Relaxed structures from a DFT study of O on As's site in In3AlAs4 (P-43m)

They can include metastable forms and reference structures, such as a clean host or a free molecule. Learned potentials proposed many of the starting structures, and made any amorphous part.

A periodic cell (Al6As23In18O, charge +1), relaxed in r2SCAN+rVV10:
48
Lattice="-5.9727 -5.9727 5.9727 -5.9727 5.9727 5.9727 -5.9727 0 -11.9455" pbc="T T T"
As -7.307 -1.321 -10.519
In -8.969 -0.079 -8.914
As -7.363 1.398 -7.444
As -10.555 -1.519 -7.345
Al -11.937 0.005 -5.961
Al -5.999 -0.037 -5.951
In -8.958 2.996 -6.038
In -9.093 -3.15 -5.886
Al -11.679 -5.693 -5.691
O -10.593 -4.613 -4.619
As -7.476 -1.515 -4.542
As -10.505 1.444 -4.539
As -4.562 1.418 -4.506
In -11.866 -3.146 -3.14
In -8.95 0.006 -2.985
In -11.99 2.995 -2.984
In -2.95 0.024 -2.917
As -10.509 -1.524 -1.521
As -10.536 4.601 -1.493
As -4.539 -1.423 -1.415
As -13.428 1.398 -1.424
As -7.392 1.436 -1.43
As -16.504 -1.303 -1.324
Al -11.938 -0.04 -0.07
In -8.971 -3.017 0.001
Al -5.965 0.015 0.036
In -8.926 3.05 -0.036
As -7.407 -1.452 1.425
As -13.426 -1.385 1.384
As -10.503 1.441 1.355
As -7.389 4.6 1.437
As -4.551 1.443 1.518
In -15.067 0.094 2.829
In -5.997 -3.035 2.974
In -11.978 -2.945 2.981
In -8.953 0.026 2.954
In -11.919 2.976 2.975
In -5.975 3.073 3.053
As -10.506 -1.418 4.52
As -13.437 1.428 4.457
As -7.389 1.436 4.545
As -7.305 -4.565 4.65
Al -11.945 0.021 5.925
In -8.987 -3.027 5.951
In -8.888 3.049 5.977
As -7.364 -1.506 7.364
As -10.472 1.443 7.371
In -8.951 -0.067 8.927

A periodic cell (Al6As23In18O, charge -1), relaxed in r2SCAN+rVV10:
48
Lattice="-5.9727 -5.9727 5.9727 -5.9727 5.9727 5.9727 -5.9727 0 -11.9455" pbc="T T T"
As -7.429 -1.394 -10.479
In -9.025 -0.141 -8.808
As -7.425 1.432 -7.43
As -10.457 -1.648 -7.141
Al -5.939 -0.005 -6.051
Al -11.924 -0.036 -5.953
In -8.977 3.038 -5.977
Al -12.043 -5.714 -5.791
In -9.117 -3.502 -5.441
O -11.242 -4.5 -4.784
As -7.38 -1.488 -4.666
As -4.554 1.458 -4.59
As -10.518 1.449 -4.532
In -11.989 -3.169 -3.208
In -8.879 -0.036 -3.079
In -3.015 0.015 -3.034
In -11.932 3.05 -2.951
In -14.904 0.022 -2.904
As -10.394 4.769 -1.656
As -10.474 -1.565 -1.618
As -7.392 1.433 -1.46
As -4.522 -1.409 -1.427
As -13.368 1.477 -1.366
As -16.554 -1.265 -1.281
In -8.904 -3.006 -0.053
Al -11.883 -0.079 -0.141
In -8.963 3.095 -0.136
Al -5.96 0.035 0.025
As -10.485 1.456 1.312
As -13.337 -1.393 1.384
As -7.386 -1.429 1.431
As -7.392 4.557 1.415
As -4.545 1.421 1.546
In -14.866 0.43 2.633
In -8.949 0.051 2.937
In -11.916 3.017 2.946
In -11.952 -2.953 2.963
In -5.968 -2.952 3.063
In -5.964 3.081 3.068
As -7.483 -4.522 4.517
As -10.511 -1.394 4.526
As -13.284 1.429 4.539
As -7.381 1.431 4.555
In -9.013 -2.993 5.981
Al -11.901 0.032 6.001
In -8.949 2.99 5.994
As -7.447 -1.428 7.403
As -10.496 1.45 7.471

A periodic cell (Al6As23In18O, charge -3), relaxed in r2SCAN+rVV10:
48
Lattice="-5.9727 -5.9727 5.9727 -5.9727 5.9727 5.9727 -5.9727 0 -11.9455" pbc="T T T"
As -7.375 -1.323 -10.529
In -9.004 -0.085 -8.826
As -7.446 1.478 -7.421
As -10.403 -1.636 -7.195
Al -6.059 -0.012 -6.015
Al -11.897 -0.105 -5.916
In -8.953 3.04 -5.936
In -9.1 -3.6 -5.549
O -11.23 -4.436 -5.329
As -7.472 -1.477 -4.602
As -4.641 1.498 -4.622
As -10.519 1.455 -4.524
As -13.166 -1.65 -4.438
In -11.503 -3.604 -3.142
In -3.125 0.006 -3.12
In -6.01 -2.92 -2.966
In -14.769 -0.102 -3.007
In -8.945 -0.013 -2.978
In -11.926 3.065 -2.975
As -10.447 4.737 -1.552
As -10.561 -1.457 -1.484
As -4.535 -1.398 -1.4
As -16.494 -1.339 -1.4
As -13.362 1.466 -1.441
As -7.389 1.464 -1.425
In -9.016 3.057 -0.09
In -8.949 -2.897 -0.003
Al -11.936 -0.009 -0.033
Al -5.957 0.06 0.033
As -10.53 1.485 1.42
As -7.41 4.535 1.424
As -7.357 -1.383 1.476
As -13.481 -1.259 1.501
As -4.514 1.438 1.495
In -15.082 0.663 2.787
In -12.013 -2.897 2.951
In -8.965 0.058 2.998
In -5.956 3.021 3.041
In -5.923 -2.968 3.056
As -7.567 -4.533 4.365
As -10.509 -1.416 4.575
As -7.361 1.407 4.603
As -13.333 1.474 4.62
Al -6.06 -5.756 5.856
In -8.894 -2.972 6.004
Al -11.915 0.036 6.015
In -8.914 3.017 6.016
As -10.438 1.412 7.464

A periodic cell (Al6As23In18O, charge -3, atomic moments summing to 1.1 μB), relaxed in r2SCAN+rVV10:
48
Lattice="-5.9727 -5.9727 5.9727 -5.9727 5.9727 5.9727 -5.9727 0 -11.9455" pbc="T T T"
In -8.911 -0.052 -8.857
As -7.263 1.507 -7.526
As -10.43 -1.529 -7.264
Al -5.966 0.027 -6.016
In -8.876 2.97 -6.005
Al -11.912 -0.039 -5.943
In -9.241 -3.272 -5.46
O -10.998 -4.967 -5.037
As -7.386 -1.4 -4.582
As -4.559 1.507 -4.572
As -13.226 -1.538 -4.468
As -10.496 1.452 -4.528
In -11.407 -3.285 -3.295
In -6.017 -2.95 -2.958
In -8.94 -0.019 -2.967
In -3.038 0.03 -3.031
In -14.8 -0.057 -2.929
In -11.972 2.965 -2.908
As -10.476 4.674 -1.554
As -10.542 -1.41 -1.41
As -4.531 -1.418 -1.413
As -7.376 1.459 -1.417
As -13.466 1.499 -1.278
In -8.999 3.055 -0.082
In -8.904 -2.942 -0.033
Al -11.964 0.013 0.021
Al -5.937 0.038 0.02
As -10.515 1.49 1.435
As -7.413 4.553 1.415
As -7.35 -1.407 1.455
As -13.502 -1.292 1.478
As -4.482 1.411 1.465
In -15.259 0.515 2.669
In -5.92 -2.971 3.044
In -12.009 -2.897 2.955
In -8.958 0.03 2.975
In -5.966 2.979 2.966
As -7.434 -4.562 4.503
As -13.375 1.396 4.543
As -4.537 4.505 4.525
As -10.506 -1.413 4.561
As -7.38 1.42 4.56
Al -6.003 5.937 5.941
In -8.902 -2.959 6
Al -11.926 0.056 5.996
In -8.972 2.956 6
As -7.418 4.5 7.41
As -10.465 1.388 7.482

A periodic cell (Al6As23In18O, charge -2, atomic moments summing to 0.6 μB), relaxed in r2SCAN+rVV10:
48
Lattice="-5.9727 -5.9727 5.9727 -5.9727 5.9727 5.9727 -5.9727 0 -11.9455" pbc="T T T"
In -9.003 -0.09 -8.845
As -7.417 1.456 -7.439
As -10.443 -1.61 -7.21
Al -6.043 -0.025 -6.013
In -8.947 3.048 -5.958
Al -11.918 -0.074 -5.927
In -9.157 -3.494 -5.577
O -11.203 -4.505 -5.17
As -7.468 -1.5 -4.598
As -4.643 1.495 -4.609
As -13.215 -1.6 -4.457
As -10.516 1.454 -4.533
In -11.591 -3.467 -3.177
In -3.108 0.017 -3.095
In -5.998 -2.953 -2.973
In -14.805 -0.077 -2.982
In -8.944 -0.022 -2.998
In -11.94 3.057 -2.973
As -10.458 4.731 -1.561
As -10.545 -1.479 -1.498
As -4.541 -1.409 -1.415
As -16.509 -1.337 -1.388
As -13.384 1.469 -1.405
As -7.397 1.457 -1.447
In -8.993 3.066 -0.096
In -8.94 -2.941 -0.015
Al -11.943 -0.021 -0.043
Al -5.965 0.05 0.018
As -1.423 -1.349 1.417
As -10.515 1.477 1.391
As -7.415 4.55 1.424
As -7.372 -1.398 1.454
As -13.487 -1.256 1.485
As -4.531 1.433 1.497
In -15.111 0.612 2.787
In -5.944 -2.968 3.036
In -12.015 -2.884 2.957
In -8.961 0.052 2.981
In -5.969 3.03 3.036
As -7.544 -4.53 4.403
As -10.506 -1.41 4.564
As -13.329 1.444 4.601
As -7.374 1.416 4.587
Al -6.062 -5.772 5.91
In -8.923 -2.977 6.001
Al -11.912 0.031 6.013
In -8.935 3.006 6.003
As -10.449 1.414 7.464

A periodic cell (Al6As23In18O, atomic moments summing to 0.5 μB), relaxed in r2SCAN+rVV10:
48
Lattice="-5.9727 -5.9727 5.9727 -5.9727 5.9727 5.9727 -5.9727 0 -11.9455" pbc="T T T"
As -7.338 -1.358 -10.523
In -8.954 -0.069 -8.901
As -7.35 1.427 -7.454
As -10.514 -1.521 -7.325
Al -11.939 -0.017 -5.96
Al -6.001 -0.037 -5.979
In -8.941 2.999 -6.021
Al -11.757 -5.76 -5.781
In -9.142 -3.213 -5.797
O -10.7 -4.68 -4.719
As -7.467 -1.513 -4.572
As -13.321 -1.511 -4.545
As -10.509 1.439 -4.548
As -4.576 1.434 -4.535
In -11.775 -3.199 -3.191
In -14.894 -0.056 -2.988
In -8.953 -0.016 -2.997
In -2.975 0.025 -2.963
In -11.967 3.002 -2.976
As -10.525 -1.514 -1.511
As -10.503 4.631 -1.515
As -4.538 -1.428 -1.429
As -16.503 -1.345 -1.359
As -13.415 1.434 -1.401
As -7.398 1.428 -1.44
Al -11.95 -0.044 -0.06
In -8.946 3.047 -0.058
In -8.959 -3.017 -0.024
Al -5.962 0.012 0.02
As -7.403 -1.45 1.419
As -13.439 -1.364 1.418
As -10.513 1.446 1.359
As -7.395 4.577 1.427
As -4.539 1.428 1.499
In -15.121 0.217 2.763
In -8.957 0.028 2.948
In -5.98 -3.008 2.991
In -11.987 -2.941 2.973
In -11.946 2.977 2.98
In -5.976 3.041 3.032
As -10.503 -1.422 4.523
As -13.416 1.396 4.477
As -7.392 1.425 4.548
As -7.345 -4.568 4.602
Al -11.935 0.019 5.945
In -8.968 -3.012 5.963
In -8.914 3.024 5.985
As -10.475 1.43 7.406

A periodic cell (Al6As23In18O, charge +1), relaxed in r2SCAN+rVV10:
48
Lattice="-5.9727 -5.9727 5.9727 -5.9727 5.9727 5.9727 -5.9727 0 -11.9455" pbc="T T T"
As -7.371 -1.334 -10.496
As -7.392 1.423 -7.432
In -8.828 -2.835 -6.112
In -8.958 3.046 -6.048
Al -11.964 0.055 -5.933
Al -5.964 0.055 -5.937
Al -11.758 -5.699 -5.62
As -13.347 -1.475 -4.564
As -10.502 1.493 -4.554
As -7.402 -1.387 -4.484
As -4.554 1.505 -4.487
O -10.765 -4.719 -4.436
In -11.887 -3.163 -3.135
In -8.997 0.058 -2.964
In -11.976 3.027 -2.989
In -2.975 0.067 -2.905
As -10.544 -1.497 -1.52
As -13.406 1.397 -1.463
As -10.553 4.63 -1.468
As -4.565 -1.39 -1.41
As -7.418 1.473 -1.418
As -16.549 -1.265 -1.289
In -8.97 -2.95 0.001
Al -11.943 -0.017 -0.043
Al -5.981 0.057 0.042
In -8.949 3.084 -0.025
As -7.404 -1.413 1.444
As -13.468 -1.328 1.404
As -10.512 1.468 1.366
As -7.423 4.635 1.45
As -4.582 1.517 1.506
In -15.162 0.146 2.813
In -6.022 -3.036 2.986
In -12.022 -2.894 2.99
In -8.972 0.047 2.966
In -3.034 -0.005 3
In -11.929 2.979 2.996
In -6.008 3.118 3.072
As -13.492 1.452 4.448
As -10.545 -1.372 4.526
As -4.63 -1.44 4.567
As -7.415 1.465 4.553
As -7.332 -4.54 4.68
In -9.006 -2.964 5.946
Al -11.998 0.058 5.925
In -8.931 3.065 5.982
As -10.512 1.461 7.366
In -8.999 -0.051 8.925

A periodic cell (Al6As23In18O, charge +1), relaxed in r2SCAN+rVV10:
48
Lattice="-5.9727 -5.9727 5.9727 -5.9727 5.9727 5.9727 -5.9727 0 -11.9455" pbc="T T T"
As -7.314 -1.313 -10.542
As -7.38 1.408 -7.477
In -8.983 2.982 -6.057
Al -6.029 -0.029 -5.978
In -9.153 -3.168 -5.901
Al -11.716 -5.674 -5.744
O -10.677 -4.547 -4.711
As -7.502 -1.521 -4.578
As -10.524 1.43 -4.56
As -4.571 1.406 -4.536
In -11.868 -3.165 -3.202
In -8.961 -0.005 -3.004
In -2.959 0.011 -2.951
In -12.007 2.99 -3.015
As -10.532 -1.528 -1.551
As -7.407 1.437 -1.459
As -10.562 4.578 -1.491
As -4.555 -1.415 -1.441
As -13.447 1.407 -1.436
As -16.513 -1.306 -1.346
Al -11.944 -0.029 -0.095
In -8.998 -3.007 -0.018
Al -5.984 0.018 0.007
In -8.938 3.028 -0.045
As -13.411 -1.412 1.346
As -10.509 1.427 1.349
As -7.424 -1.448 1.396
As -7.397 4.589 1.41
As -4.563 1.439 1.485
In -6.007 -3.023 2.941
In -14.943 -0.01 2.937
In -8.954 0.016 2.948
In -11.925 2.993 2.935
In -11.971 -2.96 2.961
In -3.01 -0.078 3.006
In -5.982 3.069 3.024
As -10.521 -1.417 4.505
As -7.398 1.446 4.524
As -13.401 1.458 4.479
As -7.338 -4.546 4.6
As -4.597 -1.51 4.572
In -9.002 -3.024 5.928
Al -11.932 0.023 5.931
In -8.902 3.058 5.949
Al -5.987 0.001 5.957
As -7.381 -1.505 7.34
As -10.465 1.449 7.362
In -8.95 -0.074 8.917

A periodic cell (Al6As23In18O, charge -1), relaxed in r2SCAN+rVV10:
48
Lattice="-5.9727 -5.9727 5.9727 -5.9727 5.9727 5.9727 -5.9727 0 -11.9455" pbc="T T T"
In -9.035 -0.147 -8.792
As -7.441 1.417 -7.402
As -10.463 -1.658 -7.127
Al -5.911 0.016 -6.047
In -8.982 3.025 -5.964
Al -11.935 -0.055 -5.926
Al -12.068 -5.78 -5.711
In -8.971 -3.398 -5.494
O -11.27 -4.689 -4.585
As -7.32 -1.442 -4.63
As -4.543 1.475 -4.566
As -10.516 1.431 -4.524
In -12.002 -3.206 -3.181
In -8.886 -0.042 -3.058
In -3.019 0.012 -2.997
In -11.919 3.043 -2.952
In -14.928 0.006 -2.883
As -10.395 4.778 -1.667
As -10.477 -1.585 -1.61
As -4.529 -1.427 -1.405
As -7.394 1.43 -1.444
As -13.333 1.456 -1.391
As -16.571 -1.283 -1.253
In -8.89 -3.015 -0.05
Al -11.881 -0.096 -0.132
In -8.968 3.098 -0.134
Al -5.964 0.023 0.044
As -10.486 1.45 1.316
As -13.377 -1.366 1.389
As -7.38 -1.45 1.449
As -7.409 4.551 1.434
As -1.509 -1.455 1.49
As -4.554 1.416 1.564
In -15.001 0.485 2.529
In -8.954 0.036 2.941
In -11.98 -2.941 2.961
In -11.914 2.992 2.971
In -5.974 -2.985 3.089
In -5.978 3.07 3.09
As -10.523 -1.402 4.533
As -13.342 1.392 4.493
As -7.47 -4.547 4.575
As -7.39 1.406 4.571
In -9.026 -2.997 5.996
Al -11.945 0.019 5.986
In -8.98 2.944 6.007
As -7.453 -1.449 7.433
As -10.531 1.415 7.473

A periodic cell (Al6As23In18O, charge -1), relaxed in r2SCAN+rVV10:
48
Lattice="-5.9727 -5.9727 5.9727 -5.9727 5.9727 5.9727 -5.9727 0 -11.9455" pbc="T T T"
In -8.885 0.013 -8.897
As -7.171 1.537 -7.609
As -10.499 -1.391 -7.364
As -10.541 4.535 -7.362
In -8.881 2.928 -6.096
Al -5.961 0.088 -5.999
Al -11.837 5.869 -5.7
In -9.23 -2.913 -5.574
O -10.84 -5.299 -4.472
As -13.304 -1.458 -4.51
As -7.388 -1.306 -4.549
As -10.509 1.459 -4.546
As -4.513 1.486 -4.505
In -11.388 -3.162 -3.537
In -6.031 -2.949 -3.014
In -6.022 3.01 -2.972
In -14.917 -0.031 -2.938
In -8.985 0.024 -2.927
In -2.955 0.06 -2.893
In -12.051 2.915 -2.917
As -10.607 -1.448 -1.481
As -4.578 -1.418 -1.424
As -7.417 1.457 -1.374
As -10.581 4.543 -1.438
As -13.575 1.51 -1.25
In -8.99 -2.917 -0.03
Al -12.017 0.007 -0.031
Al -5.972 0.019 0.048
In -8.999 3.023 0.016
As -13.441 -1.428 1.408
As -10.562 1.435 1.419
As -7.447 4.585 1.445
As -7.388 -1.453 1.46
As -4.519 1.438 1.472
In -15.201 -0.022 2.788
In -8.989 -0.004 2.97
In -5.992 3.01 2.985
In -5.945 -3.007 3.056
As -13.542 1.425 4.411
As -7.444 1.445 4.524
As -10.542 -1.417 4.554
As -7.294 -4.58 4.704
Al -12.047 0.028 5.911
In -8.94 -2.959 6
Al -6.002 0.028 5.971
In -9.036 2.948 5.969
As -10.565 1.376 7.406
As -7.484 4.445 7.43

A periodic cell (Al12As47In36O, charge +1), relaxed in r2SCAN+rVV10:
96
Lattice="5.9727 11.9455 5.9727 5.9727 5.9727 -11.9455 -5.9727 11.9455 -5.9727" pbc="T T T"
Al 0.257 18.176 -17.651
O 1.334 19.254 -16.574
In 2.85 17.982 -15.061
As 4.534 13.363 -13.374
As 1.395 16.515 -13.426
As 4.471 19.341 -13.44
As 4.554 25.33 -13.355
In 2.983 14.954 -11.96
Al 5.942 17.91 -11.969
Al 5.97 11.942 -11.936
Al -0.005 17.908 -11.935
In 2.985 20.895 -11.937
Al 5.972 23.879 -11.938
As 4.575 10.451 -10.544
As 1.423 13.374 -10.501
As 7.397 13.374 -10.512
As -1.442 16.478 -10.511
As 4.535 16.495 -10.512
As 1.42 19.335 -10.513
As 7.402 19.324 -10.509
As 4.54 22.452 -10.517
As 7.394 25.317 -10.516
In 6.047 8.817 -9.092
In 3.017 11.919 -8.957
In 5.985 14.943 -8.958
In -0.007 20.887 -8.952
In 5.963 20.887 -8.962
In 2.971 23.878 -8.964
In 8.946 23.882 -8.965
In 5.934 26.86 -8.97
In 8.965 11.966 -8.946
In -0.031 14.932 -8.912
In 2.968 17.912 -8.944
In 9.003 17.927 -8.905
As 4.579 7.363 -7.457
As 7.414 10.437 -7.478
As 1.426 10.503 -7.406
As -1.491 13.336 -7.358
As 4.556 13.37 -7.41
As 1.411 16.489 -7.37
As 7.409 16.502 -7.386
As 4.531 19.339 -7.393
As 1.417 22.45 -7.398
As 7.386 22.458 -7.404
As 4.529 25.304 -7.398
As 10.609 19.33 -7.295
In 3.024 8.956 -5.995
Al 0.003 11.935 -5.969
Al 5.992 11.914 -6.019
In 2.988 14.918 -5.971
In 9.023 14.998 -5.962
Al 5.963 17.916 -5.964
In 2.952 20.874 -5.965
In 8.942 20.884 -6.004
Al 5.962 23.881 -5.965
In -3.126 14.793 -5.892
Al -0.052 17.89 -5.944
As -1.487 10.543 -4.571
As 4.567 10.515 -4.555
As 7.437 13.374 -4.59
As 1.433 7.401 -4.539
As 1.425 13.364 -4.545
As -1.511 16.412 -4.525
As 4.538 16.481 -4.545
As 10.619 16.593 -4.545
As 7.397 19.341 -4.544
As 1.374 19.351 -4.498
As 4.527 22.442 -4.549
In -0.025 8.98 -2.98
In 2.994 11.939 -2.998
In 0.001 14.922 -2.981
In 5.972 14.9 -3.015
In 2.971 17.907 -2.992
In 8.941 17.882 -2.998
In 5.963 20.892 -2.992
In 2.964 23.857 -2.995
In 2.978 5.943 -2.945
In 0.001 20.973 -2.913
As 1.388 4.478 -1.388
As 4.527 7.396 -1.409
As 1.426 10.522 -1.432
As 4.545 13.365 -1.435
As 1.418 16.478 -1.425
As 7.385 16.468 -1.436
As 4.539 19.331 -1.434
As 1.417 22.567 -1.317
In 2.979 8.971 0.019
Al 5.972 11.941 -0.002
In 2.976 14.913 -0.004
In 8.945 14.92 -0.001
Al 5.971 17.908 0
In 2.967 20.888 -0.031
As 4.549 10.53 1.445
As 7.39 13.368 1.434
As 4.533 16.483 1.422
In 5.928 14.907 2.98

A periodic cell (Al12As47In36O, charge -1), relaxed in r2SCAN+rVV10:
96
Lattice="5.9727 11.9455 5.9727 5.9727 5.9727 -11.9455 -5.9727 11.9455 -5.9727" pbc="T T T"
O 0.657 19.384 -16.761
In 0.02 15.011 -14.937
As 1.541 16.671 -13.568
In 2.973 15.01 -12.052
Al 0.043 17.881 -12.002
In 2.999 20.877 -12.004
Al -0.031 11.981 -11.942
Al 5.866 6.222 -11.798
As 4.522 10.487 -10.58
As 4.526 22.457 -10.551
As 1.426 13.427 -10.548
As -1.41 16.477 -10.535
As 4.55 16.478 -10.538
As 1.435 19.331 -10.548
As 7.391 25.346 -10.516
In 5.929 8.744 -9.21
In 2.986 11.939 -9.011
In 5.968 14.889 -9
In 2.98 17.899 -8.976
In 0.008 20.873 -8.971
In 5.949 20.902 -8.982
In 2.994 23.898 -8.977
In -3.009 11.94 -8.911
In -0.049 14.913 -8.909
As 7.372 10.363 -7.565
As 4.556 7.339 -7.458
As 10.437 19.355 -7.457
As 1.462 10.487 -7.42
As 4.545 13.339 -7.428
As 1.43 16.482 -7.391
As 7.379 16.46 -7.431
As 4.53 19.339 -7.413
As 1.433 22.458 -7.414
As 7.343 22.498 -7.422
As 4.544 25.362 -7.428
As -1.484 13.362 -7.325
Al 5.989 11.842 -6.076
Al -0.008 5.973 -5.959
In 3.013 8.9 -5.985
In -3.007 9.019 -5.965
Al 0.007 11.898 -6.002
In 2.984 14.894 -5.979
In 8.953 14.919 -5.995
Al 5.964 17.899 -5.995
In 2.98 20.9 -5.966
In 8.896 20.912 -6.034
Al 0 17.893 -5.928
In -3.147 14.415 -5.448
As 4.56 10.487 -4.571
As 7.387 13.313 -4.612
As -1.449 16.408 -4.589
As 4.537 16.477 -4.561
As 10.483 16.505 -4.569
As 7.377 19.337 -4.563
As 1.47 7.329 -4.499
As -1.417 10.527 -4.529
As 1.414 13.356 -4.549
As 1.416 19.375 -4.498
As 4.524 22.479 -4.536
In -2.952 12.356 -3.307
In 0.002 8.939 -2.996
In 2.989 11.928 -3.016
In 5.961 14.882 -3.031
In 0.024 14.968 -2.966
In -2.948 17.858 -3.018
In 3.008 17.931 -2.982
In 8.903 17.869 -2.994
In 5.964 20.904 -2.997
In 0.028 3.002 -2.923
In 2.983 5.832 -2.881
In 0.014 20.967 -2.903
As -1.412 7.373 -1.426
As 4.565 7.36 -1.427
As 1.455 10.488 -1.436
As 4.542 13.348 -1.438
As -1.365 13.36 -1.424
As 1.471 16.505 -1.404
As 7.35 16.454 -1.432
As -1.432 19.327 -1.435
As 4.537 19.375 -1.407
As 1.352 22.598 -1.294
As 1.541 4.313 -1.219
Al 0.043 5.897 -0.036
In 3.007 8.921 -0.005
Al 0.025 11.926 -0.011
Al 5.979 11.935 0.002
In 3.018 14.925 0.014
In 8.941 14.924 0.008
Al 0.011 17.922 0.005
As 1.443 7.355 1.412
As 4.554 10.497 1.426
As 1.426 13.372 1.416
As 7.388 13.368 1.446
As 4.566 16.487 1.459
In 2.961 11.918 2.953
In 2.976 17.931 2.977

A periodic cell (Al12As47In36O, atomic moments summing to 0.5 μB), relaxed in r2SCAN+rVV10:
96
Lattice="5.9727 11.9455 5.9727 5.9727 5.9727 -11.9455 -5.9727 11.9455 -5.9727" pbc="T T T"
Al 0.18 18.113 -17.726
O 1.23 19.188 -16.668
As 1.426 16.543 -13.447
As 4.553 25.321 -13.364
In 2.978 14.965 -11.981
Al -0.003 17.905 -11.958
In 2.996 20.9 -11.961
Al -0.004 11.945 -11.938
As 4.599 10.442 -10.524
As 1.433 13.381 -10.51
As -1.436 16.483 -10.515
As 4.537 16.494 -10.522
As 1.426 19.339 -10.531
As 4.545 22.454 -10.52
As 7.397 25.328 -10.516
In 6.139 8.756 -9.155
In 3.023 11.912 -8.973
In 5.98 14.933 -8.971
In 2.97 17.913 -8.957
In -0.002 20.887 -8.963
In 5.971 20.894 -8.961
In 2.982 23.883 -8.967
In 8.951 23.891 -8.965
In 5.949 26.882 -8.964
In -0.036 14.923 -8.917
As 4.598 7.388 -7.47
As 7.4 10.442 -7.477
As 1.431 10.51 -7.408
As 4.555 13.366 -7.412
As 1.415 16.486 -7.383
As 7.405 16.492 -7.399
As 4.535 19.339 -7.4
As 1.422 22.453 -7.405
As 7.394 22.463 -7.399
As 4.537 25.314 -7.402
As -1.497 13.363 -7.343
As 10.574 19.328 -7.335
Al 0.004 5.97 -5.972
In 3.027 8.948 -6.007
Al -0.011 11.933 -5.976
Al 5.995 11.91 -6.02
In 2.985 14.914 -5.975
In 9.003 14.972 -5.969
Al 5.969 17.913 -5.971
In 2.965 20.884 -5.967
In 8.959 20.895 -5.992
Al -0.041 17.888 -5.949
In -3.18 14.729 -5.794
As 4.562 10.513 -4.56
As 7.424 13.367 -4.582
As 10.581 16.559 -4.559
As 1.437 7.403 -4.538
As -1.499 10.569 -4.549
As 1.416 13.366 -4.548
As -1.495 16.419 -4.547
As 4.54 16.481 -4.549
As 1.393 19.345 -4.516
As 7.401 19.342 -4.549
As 4.532 22.455 -4.547
In -3.18 12.127 -3.185
In -0.034 8.99 -2.996
In 2.989 11.94 -3.004
In -0.012 14.929 -2.978
In 5.976 14.908 -3.009
In -2.975 17.913 -2.979
In 2.979 17.912 -2.988
In 8.956 17.897 -2.993
In 5.969 20.897 -2.993
In 2.974 23.873 -2.981
In 2.975 5.936 -2.945
In 0.003 20.948 -2.937
As -1.486 13.352 -1.488
As 1.423 4.466 -1.37
As -1.43 7.394 -1.43
As 4.536 7.394 -1.417
As 1.426 10.52 -1.436
As 4.545 13.365 -1.436
As 1.427 16.482 -1.424
As 7.392 16.477 -1.436
As 4.541 19.341 -1.429
As 1.408 22.536 -1.354
Al 0 5.952 -0.001
In 2.976 8.959 0.007
Al -0.024 11.945 -0.026
Al 5.973 11.94 -0.002
In 2.985 14.92 0.001
In 8.948 14.922 0.002
Al 0.006 17.913 0.008
In 2.977 20.909 -0.019
As 1.428 7.388 1.429
As 4.546 10.518 1.434
As 1.429 13.356 1.431
As 7.391 13.369 1.435
As 4.544 16.488 1.427
In 3.018 11.951 3.019
In 5.949 14.921 2.996

A periodic cell (Al12As47In36O, charge +1), relaxed in r2SCAN+rVV10:
96
Lattice="5.9727 11.9455 5.9727 5.9727 5.9727 -11.9455 -5.9727 11.9455 -5.9727" pbc="T T T"
Al 0.244 18.206 -17.669
O 1.277 19.335 -16.637
In 2.984 11.954 -14.93
In 3.004 23.912 -14.912
As 1.4 16.5 -13.4
As 4.567 25.331 -13.347
In 2.997 14.937 -11.934
Al 0.006 17.914 -11.922
Al 5.985 17.897 -11.932
In 2.982 20.906 -11.931
Al 5.977 23.872 -11.938
As 4.584 10.458 -10.538
As 1.417 13.371 -10.489
As -1.435 16.482 -10.504
As 4.541 16.496 -10.497
As 1.433 19.343 -10.508
As 7.42 19.341 -10.496
As 4.539 22.458 -10.509
As 7.394 25.32 -10.522
In 6.076 8.792 -9.14
In 3.033 11.923 -8.951
In 5.965 20.892 -8.953
In 2.981 23.895 -8.959
In 5.943 26.863 -8.976
In -0.031 14.929 -8.897
In 5.998 14.939 -8.95
In 2.978 17.916 -8.933
In 9.013 17.928 -8.902
In 0.001 20.887 -8.941
As 4.613 7.371 -7.462
As 7.416 10.428 -7.499
As 1.442 10.512 -7.406
As 4.577 13.367 -7.404
As 1.422 16.488 -7.365
As 7.418 16.507 -7.387
As 4.543 19.339 -7.382
As 1.431 22.458 -7.402
As 7.393 22.473 -7.408
As 4.543 25.318 -7.392
As -1.49 13.343 -7.331
As 10.602 19.348 -7.313
In 3.047 8.955 -6.003
Al 0.024 11.941 -5.966
Al 6.011 11.901 -6.02
In 3.004 14.914 -5.972
In 9.039 15.006 -5.96
Al 5.974 17.913 -5.957
In 2.957 20.873 -5.963
In 8.948 20.898 -6.003
Al 5.965 23.88 -5.961
In -3.165 14.767 -5.868
Al -0.047 17.876 -5.932
As 1.456 7.397 -4.554
As -1.455 10.527 -4.572
As 4.579 10.514 -4.55
As 7.446 13.381 -4.598
As 1.439 13.37 -4.54
As -1.525 16.401 -4.527
As 4.54 16.485 -4.539
As 10.627 16.61 -4.538
As 1.374 19.355 -4.496
As 7.406 19.35 -4.545
As 4.526 22.447 -4.543
In 0.012 8.963 -2.974
In -2.973 11.919 -2.973
In 3.012 11.943 -2.993
In 0.017 14.935 -2.989
In 5.979 14.9 -3.014
In 2.984 17.923 -2.988
In 8.953 17.898 -2.99
In 5.974 20.901 -2.989
In 2.978 23.871 -2.987
In 2.994 5.948 -2.938
In 0.008 20.979 -2.903
As 1.408 4.485 -1.386
As -1.42 7.398 -1.419
As 4.542 7.394 -1.396
As 1.448 10.523 -1.431
As -1.431 13.389 -1.432
As 4.561 13.366 -1.428
As 1.436 16.486 -1.429
As 7.396 16.474 -1.444
As 4.553 19.346 -1.427
As 1.43 22.583 -1.314
Al 0.011 5.967 0.012
In 2.995 8.966 0.026
Al 5.986 11.94 0.005
In 2.991 14.919 -0.004
In 8.953 14.927 0.001
Al 5.98 17.906 -0.003
In 2.966 20.89 -0.028
As 1.436 7.402 1.436
As 4.556 10.533 1.448
As 7.399 13.377 1.435
As 4.535 16.499 1.426
In 5.941 14.924 2.98
